SrPbGe2O6 (P4/mmm)

The formula and the starting structure were drawn at random, so another structure may well be more stable.

How was it computed?
Structure relaxed by PBEsol in the program GPAW. Relaxed separately: the machine-learned potential MACE-MPA-0.

Computing times, on virtual CPUs of a shared server
Method | k-points | One run
PBEsol (GPAW) | 6×6×8 | 3.9 min on 2 CPUs
revTPSS (VASP) | 6×6×8 | not given
MACE-MPA-0 | n/a | under 1 s on 1 CPU
One run is the wall time to compute the 10-atom cell from scratch, at fixed geometry with those k-points, plus any analysis of its bands, orbitals and charges, which differs between methods.

The density of states is a broadened average over interpolated bands, and can be 20% or more from the value at the Fermi level itself. The orbitals' densities at the program's own Fermi level add up to more than the PBEsol density of states. Two such values in three are over 10% too low, and some by half.

Where are the atoms?
Tetragonal, P4/mmm (No. 123), with a = 5.413 Å, c = 3.833 Å
O 2e (0, 1/2, 1/2), 4j (0.246, 0.246, 0)
Ge 2f (0, 1/2, 0)
Sr 1b (0, 0, 1/2)
Pb 1d (1/2, 1/2, 1/2)

What does the calculation predict?
Property | Method and value
Formation energy (eV/atom) | PBEsol gives −1.868, MACE-MPA-0 gives −1.895
Volume per atom (Å³) | PBEsol gives 11.23, MACE-MPA-0 gives 11.74
Bulk modulus (GPa) | MACE-MPA-0 gives 163
Density of states within 0.4 eV of E_F (states/eV per atom) | PBEsol gives 0.02

It has no band gap in PBEsol, and the states at the Fermi level are mainly O p and Ge s.

What is known of its stability?
At 0 K, MACE-MPA-0 finds it unstable, with imaginary vibration in a supercell of 80 atoms (down to 34i cm⁻¹).